Relaxed point defects in Ag3Cu3P2S8 (P1)

Each is one defect in a periodic cell, named by the atoms that it adds and removes. Nearby atoms may have rearranged, and its site needn't be the most stable one. Unless it was free, the lattice is the bulk crystal's, which may come from another functional.

Co in place of one Ag atom (Ag11CoCu12P8S32, charge +2, atomic moments summing to 3.7 μB), loosely relaxed in r2SCAN:
64
Lattice="6.2533 -6.3033 7.7084 -6.1558 6.42 7.7004 -6.269 -6.31 7.7058" pbc="T T T"
S -0.867 -1.073 2.195
P -0.044 -0.15 3.867
S -0.878 -0.934 5.563
Ag 0.081 -3.324 5.706
Cu -3.167 -0.879 5.78
S -3.738 3.239 5.942
S -3.742 -3.136 5.988
S 2.543 -3.142 5.994
S -3.755 -6.108 7.69
S 2.496 -6.108 7.696
P -3.145 -4.107 7.71
P 3.124 -4.11 7.721
S -3.671 0.294 7.697
P -3.137 2.304 7.656
S -1.092 -4.048 7.802
S -3.908 3.271 9.327
S -3.958 -3.127 9.356
S 2.297 -3.121 9.359
Cu -3.162 -7.3 9.592
Cu 3.094 -7.264 9.615
Cu 0.039 -3.234 9.596
Cu -3.095 -0.97 9.571
Cu -6.205 3.18 9.625
Cu -6.242 -3.215 9.663
S -7.072 -1.08 9.771
S -0.817 -1.11 9.821
S -0.886 -7.47 9.856
S -0.686 -4.493 11.351
P -6.262 -0.123 11.417
S -6.872 1.836 11.398
S -4.248 -6.688 11.546
S 1.985 -6.67 11.536
P -0.099 -6.463 11.496
S -6.836 -4.398 11.529
Ag 3.13 -4.393 11.455
S -4.2 -0.33 11.486
P -0.053 -0.097 11.474
Ag -3.137 1.977 11.461
Ag -3.195 -4.345 11.551
S -7.064 -1.041 13.149
S -0.879 -7.24 13.23
S -0.883 -0.899 13.182
Ag 0.045 -9.643 13.424
Ag 0.064 -3.282 13.37
Co -6.299 -3.209 13.425
Cu -3.148 -7.184 13.5
Cu -3.163 -0.882 13.464
Cu -9.349 -0.844 13.478
S -3.962 -3.081 13.728
Ag 0.061 -6.098 15.349
Ag -6.174 0.074 15.332
Ag -6.241 -6.146 15.448
S -3.731 -6.052 15.425
S -7.275 -3.824 15.389
P -3.187 -4.043 15.464
S -1.147 -3.835 15.49
S -1.097 -10.327 15.56
S -3.933 -3.036 17.107
Cu -3.117 -7.268 17.308
Cu -6.191 -3.183 17.271
S -6.88 -4.431 19.06
S -4.242 -6.654 19.231
Ag -3.151 -4.368 19.217
Ag -6.154 -6.189 23.045

Co in place of one Ag atom (Ag11CoCu12P8S32, charge +4, atomic moments summing to 1.9 μB), loosely relaxed in r2SCAN:
64
Lattice="6.2533 -6.3033 7.7084 -6.1558 6.42 7.7004 -6.269 -6.31 7.7058" pbc="T T T"
S -0.857 -1.077 2.19
P -0.055 -0.146 3.863
S -0.865 -0.946 5.564
Ag 0.081 -3.342 5.696
Cu -3.16 -0.895 5.782
S -3.747 3.241 5.946
S -3.754 -3.135 5.99
S 2.531 -3.14 6
S -3.758 -6.096 7.69
S 2.496 -6.102 7.695
P -3.134 -4.094 7.716
P 3.135 -4.101 7.727
S -3.671 0.304 7.686
P -3.122 2.318 7.663
S -1.087 -4.033 7.804
S -3.906 3.272 9.335
S -3.957 -3.121 9.36
S 2.299 -3.119 9.366
Cu -3.159 -7.295 9.581
Cu 3.095 -7.265 9.604
Cu 0.044 -3.245 9.61
Cu -3.101 -0.962 9.557
Cu -6.202 3.171 9.639
Cu -6.238 -3.215 9.672
S -7.061 -1.077 9.764
S -0.813 -1.114 9.812
S -0.879 -7.472 9.854
S -0.702 -4.492 11.353
P -6.274 -0.125 11.423
S -6.884 1.838 11.402
S -4.253 -6.704 11.548
S 1.985 -6.675 11.534
P -0.104 -6.464 11.496
S -6.845 -4.395 11.536
Ag -3.213 -4.376 11.537
Ag 3.123 -4.405 11.463
S -4.205 -0.335 11.487
P -0.065 -0.096 11.465
Ag -3.151 1.963 11.472
S -0.867 -7.246 13.231
S -7.061 -1.039 13.156
S -0.878 -0.909 13.175
Ag 0.043 -9.656 13.415
Ag 0.06 -3.298 13.366
Co -6.287 -3.205 13.427
Cu -3.142 -7.194 13.507
Cu -3.164 -0.89 13.471
Cu -9.361 -0.845 13.48
S -3.95 -3.087 13.723
Ag 0.066 -6.073 15.339
Ag -6.166 0.098 15.329
Ag -6.238 -6.134 15.438
S -3.73 -6.046 15.424
S -7.268 -3.82 15.39
P -3.174 -4.032 15.467
S -1.139 -3.822 15.494
S -1.093 -10.313 15.56
S -3.931 -3.041 17.116
Cu -3.113 -7.265 17.297
Cu -6.189 -3.188 17.282
S -6.898 -4.429 19.064
S -4.248 -6.661 19.226
Ag -3.161 -4.386 19.231
Ag -6.155 -6.163 23.018

Co in place of one Ag atom (Ag11CoCu12P8S32, atomic moments summing to 1.9 μB), loosely relaxed in r2SCAN:
64
Lattice="6.2533 -6.3033 7.7084 -6.1558 6.42 7.7004 -6.269 -6.31 7.7058" pbc="T T T"
S -0.87 -1.069 2.187
P -0.082 -0.111 3.871
S -0.885 -0.942 5.565
Ag 0.089 -3.311 5.729
Cu -3.176 -0.877 5.794
S -3.736 3.233 5.938
S -3.749 -3.142 5.99
S 2.552 -3.147 5.983
P -3.089 2.305 7.646
S -3.757 -6.11 7.684
S 2.482 -6.093 7.709
P -3.15 -4.113 7.712
P 3.115 -4.103 7.724
S -3.671 0.3 7.703
S -1.101 -4.062 7.811
S -3.9 3.268 9.319
S -3.974 -3.134 9.356
S 2.287 -3.111 9.356
Cu -3.186 -7.302 9.605
Cu 3.088 -7.278 9.617
Cu 0.027 -3.215 9.592
Cu -3.119 -0.972 9.575
Cu -6.195 3.204 9.644
Cu -6.258 -3.232 9.709
S -7.068 -1.08 9.775
S -0.825 -1.102 9.817
S -0.896 -7.467 9.852
S -0.677 -4.494 11.366
Ag 3.085 -4.408 11.448
P -6.287 -0.138 11.448
S -6.863 1.83 11.414
Ag -3.134 1.985 11.429
S -4.271 -6.672 11.549
S 1.971 -6.694 11.54
P -0.114 -6.464 11.494
S -4.208 -0.328 11.497
P -0.055 -0.089 11.467
S -6.899 -4.39 11.562
Ag -3.209 -4.335 11.558
S -7.061 -1.107 13.139
S -0.897 -7.255 13.225
S -0.885 -0.869 13.184
Ag 0.027 -9.667 13.415
Ag 0.065 -3.252 13.397
Co -6.152 -3.234 13.384
Cu -3.174 -7.173 13.501
Cu -9.333 -0.856 13.475
Cu -3.168 -0.844 13.477
S -3.876 -3.066 13.747
Ag 0.063 -6.161 15.348
S -7.234 -3.794 15.302
Ag -6.201 0.029 15.286
S -3.717 -6.033 15.427
Ag -6.242 -6.136 15.452
P -3.145 -4.03 15.463
S -1.095 -3.872 15.525
S -1.108 -10.313 15.57
S -3.92 -3.04 17.11
Cu -6.188 -3.172 17.203
Cu -3.12 -7.257 17.319
S -6.862 -4.425 19.02
S -4.241 -6.654 19.237
Ag -3.145 -4.364 19.205
Ag -6.16 -6.19 23.064

Co in place of one Ag atom (Ag11CoCu12P8S32, charge -2, atomic moments summing to 1.9 μB), loosely relaxed in r2SCAN:
64
Lattice="6.2533 -6.3033 7.7084 -6.1558 6.42 7.7004 -6.269 -6.31 7.7058" pbc="T T T"
S -0.877 -1.092 2.004
P -0.081 -0.099 3.725
S -0.887 -0.974 5.358
Ag 0.244 -3.519 5.61
Cu -3.151 -0.928 5.751
S -3.676 -3.158 5.965
S 2.684 -3.16 5.989
S -3.666 3.126 5.952
S 2.35 -6.053 7.71
Ag -0.227 -5.61 7.741
P -2.898 -4.196 7.684
P 3.179 -4.128 7.739
S -0.94 -3.057 7.729
Ag -0.054 -0.212 7.698
Ag -6.181 -0.064 7.703
S -3.68 0.186 7.705
P -3.106 2.196 7.697
S -3.898 -3.09 9.282
S -3.901 3.18 9.336
S 2.438 -3.13 9.415
Cu 3.094 -7.294 9.54
Cu -3.265 -7.236 9.452
Cu -6.151 -3.202 9.478
Cu -6.183 3.215 9.501
Cu 0.186 -3.31 9.613
S -0.938 -7.343 9.74
Cu -3.077 -0.97 9.66
S -7.127 -1.135 9.886
S -0.81 -1.087 10.056
Ag -3.169 -4.479 11.232
S -6.843 1.883 11.287
P -0.116 -6.441 11.445
S -0.619 -4.45 11.376
S -6.798 -4.414 11.368
Ag -3.065 1.847 11.364
S -4.28 -6.748 11.502
S 1.957 -6.743 11.49
Ag 3.189 -4.518 11.509
P -6.341 -0.096 11.518
S -4.258 -0.38 11.579
P -0.048 0.013 11.603
S -0.946 -7.225 13.159
S -7.194 -0.736 13.291
Ag 0.081 -3.135 13.44
S -0.851 -0.771 13.387
Cu -3.236 -7.16 13.507
Ag -6.221 -3.085 13.5
Ag 0.118 -9.536 13.619
Cu -9.513 -0.823 13.615
Cu -3.129 -0.842 13.551
S -3.697 -3.136 13.653
S -3.794 -6.05 15.423
P -3.137 -4.064 15.397
Co -0.248 -0.113 15.431
S -10.516 0.082 15.399
S -7.314 -4.098 15.532
S -1.081 -4.055 15.492
S -1.031 -10.612 15.56
S -3.937 -3.058 17.032
Cu -6.237 -3.055 17.25
Cu -3.168 -7.209 17.332
S -6.804 -4.305 19.148
Ag -3.144 -4.29 19.217
S -4.243 -6.608 19.287

Co in place of one Ag atom (Ag11CoCu12P8S32, charge -4, atomic moments summing to 3.5 μB), loosely relaxed in r2SCAN:
64
Lattice="6.2533 -6.3033 7.7084 -6.1558 6.42 7.7004 -6.269 -6.31 7.7058" pbc="T T T"
S -1.043 -1.174 2.193
P -0.142 -0.178 3.846
S -1.144 -0.894 5.583
Ag 0.098 -3.096 5.761
S 2.553 -2.757 5.898
Cu -3.369 -0.868 5.869
S -3.8 -3.148 6.045
S -3.695 3.198 5.994
P 3.047 -4.04 7.544
S -3.823 -6.123 7.696
P -3.153 -4.143 7.729
P -3.089 2.32 7.744
S -1.085 -4.139 7.763
Ag -6.226 0.237 7.808
S -3.717 0.315 7.796
Ag 6.115 -6.179 7.879
S 2.27 -2.953 9.211
S -3.938 3.336 9.361
Cu -3.028 -7.33 9.541
S -3.88 -3.229 9.523
Cu 0.039 -3.156 9.482
Cu -3.165 -1.031 9.632
Cu -6.218 3.212 9.606
Cu 2.948 -7.576 9.731
Cu -6.167 -3.258 9.675
S -7.058 -1.086 9.849
S -0.857 -1.074 9.808
S -0.765 -7.542 9.875
Ag 2.978 -4.35 11.146
Co -2.9 -4.311 11.246
S -0.632 -4.46 11.282
S -3.674 -6.303 11.375
S -7.093 -4.505 11.356
S -6.841 1.912 11.434
P -0.079 -6.458 11.491
S -4.215 -0.154 11.478
P -0.101 -0.16 11.516
P -6.3 -0.055 11.492
S 2.001 -6.604 11.567
Ag -3.275 2.212 11.589
Ag -9.338 1.695 11.847
S -3.672 -3.281 12.975
S -7.132 -0.933 13.151
S -0.887 -0.896 13.239
Ag -0.003 -9.633 13.338
S -0.758 -7.173 13.286
Cu -3.193 -1.114 13.299
Cu -3.042 -6.871 13.425
Ag -6.08 -3.381 13.366
Ag 0.061 -3.313 13.432
Cu -9.402 -0.769 13.464
Ag -6.149 -6.15 15.208
Ag -6.056 0.066 15.332
S -3.692 -5.953 15.412
S -3.716 -0.505 15.36
S -1.119 -10.127 15.503
S -7.301 -3.834 15.545
P -3.303 -3.82 15.524
S -1.163 -3.86 15.551
Cu -3.101 -7.141 17.251
Cu -6.115 -3.287 17.435
S -3.883 -3.368 17.573
S -6.984 -4.518 19.114
S -4.296 -6.829 19.221

Co in place of one Ag atom (Ag11CoCu12P8S32, charge -3, atomic moments summing to 2.7 μB), loosely relaxed in r2SCAN:
64
Lattice="6.2533 -6.3033 7.7084 -6.1558 6.42 7.7004 -6.269 -6.31 7.7058" pbc="T T T"
S -0.907 -1.118 2.172
P -0.112 -0.059 3.767
S -0.919 -0.846 5.509
Ag 0.111 -3.179 5.758
Cu -3.212 -0.848 5.794
S 2.554 -2.819 5.945
S -3.741 -3.117 6.033
S -3.704 3.213 6.001
P 3.053 -4.073 7.594
Ag 6.126 -6.189 7.695
S -3.815 -6.102 7.691
P -3.135 -4.118 7.735
Ag -6.216 0.272 7.732
S -3.687 0.272 7.742
P -3.079 2.292 7.733
S -1.069 -4.158 7.769
S 2.303 -2.988 9.268
S -3.928 3.277 9.369
S -3.881 -3.26 9.518
Cu 0.062 -3.179 9.499
Cu -3.186 -7.317 9.613
Cu -6.159 -3.193 9.62
Cu -3.171 -1.052 9.621
Cu -6.205 3.192 9.604
Cu 3.009 -7.545 9.713
S -7.05 -1.051 9.829
S -0.861 -1.098 9.823
S -0.898 -7.532 9.913
Co -3.02 -4.489 11.21
S -0.726 -4.478 11.26
Ag 2.991 -4.307 11.309
S -4.153 -6.382 11.428
S -7.012 -4.432 11.356
S -6.845 1.918 11.424
P -0.119 -6.433 11.489
S -4.212 -0.174 11.474
P -0.081 -0.155 11.515
P -6.291 -0.047 11.487
S 1.976 -6.6 11.554
Ag -3.216 2.16 11.621
Ag -9.353 1.699 11.815
S -3.659 -3.338 12.951
S -0.875 -7.155 13.248
S -7.112 -0.888 13.175
S -0.892 -0.938 13.205
Cu -3.216 -1.165 13.305
Ag 0.037 -9.586 13.366
Cu -3.168 -6.874 13.405
Ag 0.046 -3.361 13.405
Ag -6.032 -3.245 13.438
Cu -9.382 -0.744 13.46
Ag -6.14 -6.185 15.383
S -3.68 -5.948 15.436
S -3.642 -0.431 15.355
Ag -6.028 -0.022 15.442
S -1.121 -10.16 15.509
S -7.296 -3.868 15.532
P -3.317 -3.803 15.501
S -1.165 -3.826 15.552
Cu -3.098 -7.148 17.263
Cu -6.127 -3.225 17.422
S -3.884 -3.302 17.568
S -6.942 -4.507 19.124
S -4.278 -6.826 19.221

Co in place of one Ag atom (Ag11CoCu12P8S32, charge -1, atomic moments summing to 1.2 μB), loosely relaxed in r2SCAN:
64
Lattice="6.2533 -6.3033 7.7084 -6.1558 6.42 7.7004 -6.269 -6.31 7.7058" pbc="T T T"
S -0.882 -1.015 2.175
P -0.07 -0.063 3.874
S -0.896 -0.955 5.538
Ag 0.09 -3.316 5.72
Cu -3.177 -0.871 5.789
S -3.745 -3.149 5.988
S 2.556 -3.146 5.994
S -3.725 3.22 5.953
S -3.757 -6.11 7.685
S 2.49 -6.099 7.694
P -3.151 -4.111 7.716
P 3.117 -4.109 7.732
S -3.698 0.293 7.7
P -3.062 2.301 7.678
S -1.098 -4.07 7.81
S -3.939 3.281 9.329
S -3.968 -3.144 9.364
S 2.293 -3.136 9.377
Cu -3.187 -7.313 9.603
Cu 3.082 -7.29 9.609
Cu 0.031 -3.218 9.592
Cu -3.132 -0.968 9.564
Cu -6.227 3.268 9.629
Cu -6.248 -3.241 9.748
S -0.892 -7.472 9.842
S -7.064 -1.075 9.782
S -0.839 -1.112 9.832
S -0.67 -4.497 11.369
P -6.281 -0.104 11.443
S -6.863 1.87 11.38
Ag -3.125 2.016 11.408
S 1.98 -6.677 11.53
P -0.107 -6.465 11.485
Ag 3.194 -4.411 11.48
S -4.201 -0.282 11.482
P -0.068 -0.098 11.476
S -4.262 -6.693 11.554
Ag -3.197 -4.358 11.586
S -6.801 -4.327 11.671
S -7.078 -1.107 13.128
S -0.896 -7.264 13.211
S -0.91 -0.879 13.19
Ag 0.026 -9.68 13.416
Ag 0.077 -3.26 13.417
Cu -3.176 -7.166 13.515
Co -6.19 -3.098 13.498
Cu -9.34 -0.862 13.477
Cu -3.208 -0.902 13.47
S -4.023 -3.063 13.634
Ag 0.042 -6.158 15.346
S -7.197 -3.894 15.285
Ag -6.197 0.004 15.261
Ag -6.209 -6.234 15.416
P -3.164 -4.022 15.402
S -3.705 -6.054 15.451
S -1.096 -3.869 15.531
S -1.105 -10.297 15.591
S -3.918 -3.052 17.095
Cu -6.187 -3.165 17.166
Cu -3.115 -7.273 17.341
S -6.855 -4.43 19.01
S -4.248 -6.659 19.247
Ag -3.143 -4.371 19.187
Ag -6.166 -6.191 23.045

Co in place of one Ag atom (Ag11CoCu12P8S32, charge +1, atomic moments summing to 2.8 μB), loosely relaxed in r2SCAN:
64
Lattice="6.2533 -6.3033 7.7084 -6.1558 6.42 7.7004 -6.269 -6.31 7.7058" pbc="T T T"
S -0.872 -1.074 2.196
P -0.041 -0.154 3.867
S -0.886 -0.928 5.558
Ag 0.085 -3.309 5.721
Cu -3.181 -0.883 5.787
S -3.732 3.23 5.941
S -3.747 -3.14 5.983
S 2.55 -3.147 5.987
S -3.751 -6.105 7.683
S 2.497 -6.103 7.7
P -3.142 -4.107 7.704
P 3.122 -4.109 7.721
S -3.668 0.294 7.702
P -3.132 2.299 7.658
S -1.093 -4.048 7.805
S -3.901 3.271 9.328
S -3.958 -3.134 9.353
S 2.298 -3.121 9.357
Cu -3.174 -7.296 9.595
Cu 3.086 -7.274 9.618
Cu 0.038 -3.213 9.59
Cu -3.098 -0.982 9.571
Cu -6.199 3.186 9.622
Cu -6.246 -3.215 9.665
S -7.075 -1.081 9.772
S -0.815 -1.104 9.815
S -0.889 -7.463 9.858
S -0.673 -4.491 11.354
P -6.26 -0.121 11.411
S -6.867 1.834 11.402
S -4.242 -6.687 11.547
S 1.982 -6.677 11.538
P -0.105 -6.455 11.498
S -6.838 -4.405 11.524
Ag 3.116 -4.391 11.452
S -4.195 -0.33 11.483
P -0.056 -0.099 11.476
Ag -3.131 1.984 11.456
Ag -3.184 -4.341 11.551
S -7.062 -1.042 13.148
S -0.884 -7.245 13.231
S -0.887 -0.887 13.189
Ag 0.032 -9.648 13.417
Ag 0.066 -3.262 13.378
Co -6.296 -3.213 13.419
Cu -3.158 -7.182 13.501
Cu -9.347 -0.855 13.478
Cu -3.172 -0.871 13.464
S -3.957 -3.082 13.724
Ag 0.056 -6.118 15.343
Ag -6.178 0.068 15.333
S -3.726 -6.044 15.424
S -7.273 -3.83 15.396
Ag -6.232 -6.154 15.45
P -3.186 -4.04 15.465
S -1.145 -3.839 15.493
S -1.097 -10.331 15.56
S -3.931 -3.037 17.111
Cu -3.128 -7.264 17.311
Cu -6.184 -3.173 17.269
S -6.868 -4.434 19.047
S -4.242 -6.656 19.232
Ag -3.151 -4.366 19.214
Ag -6.151 -6.2 23.059
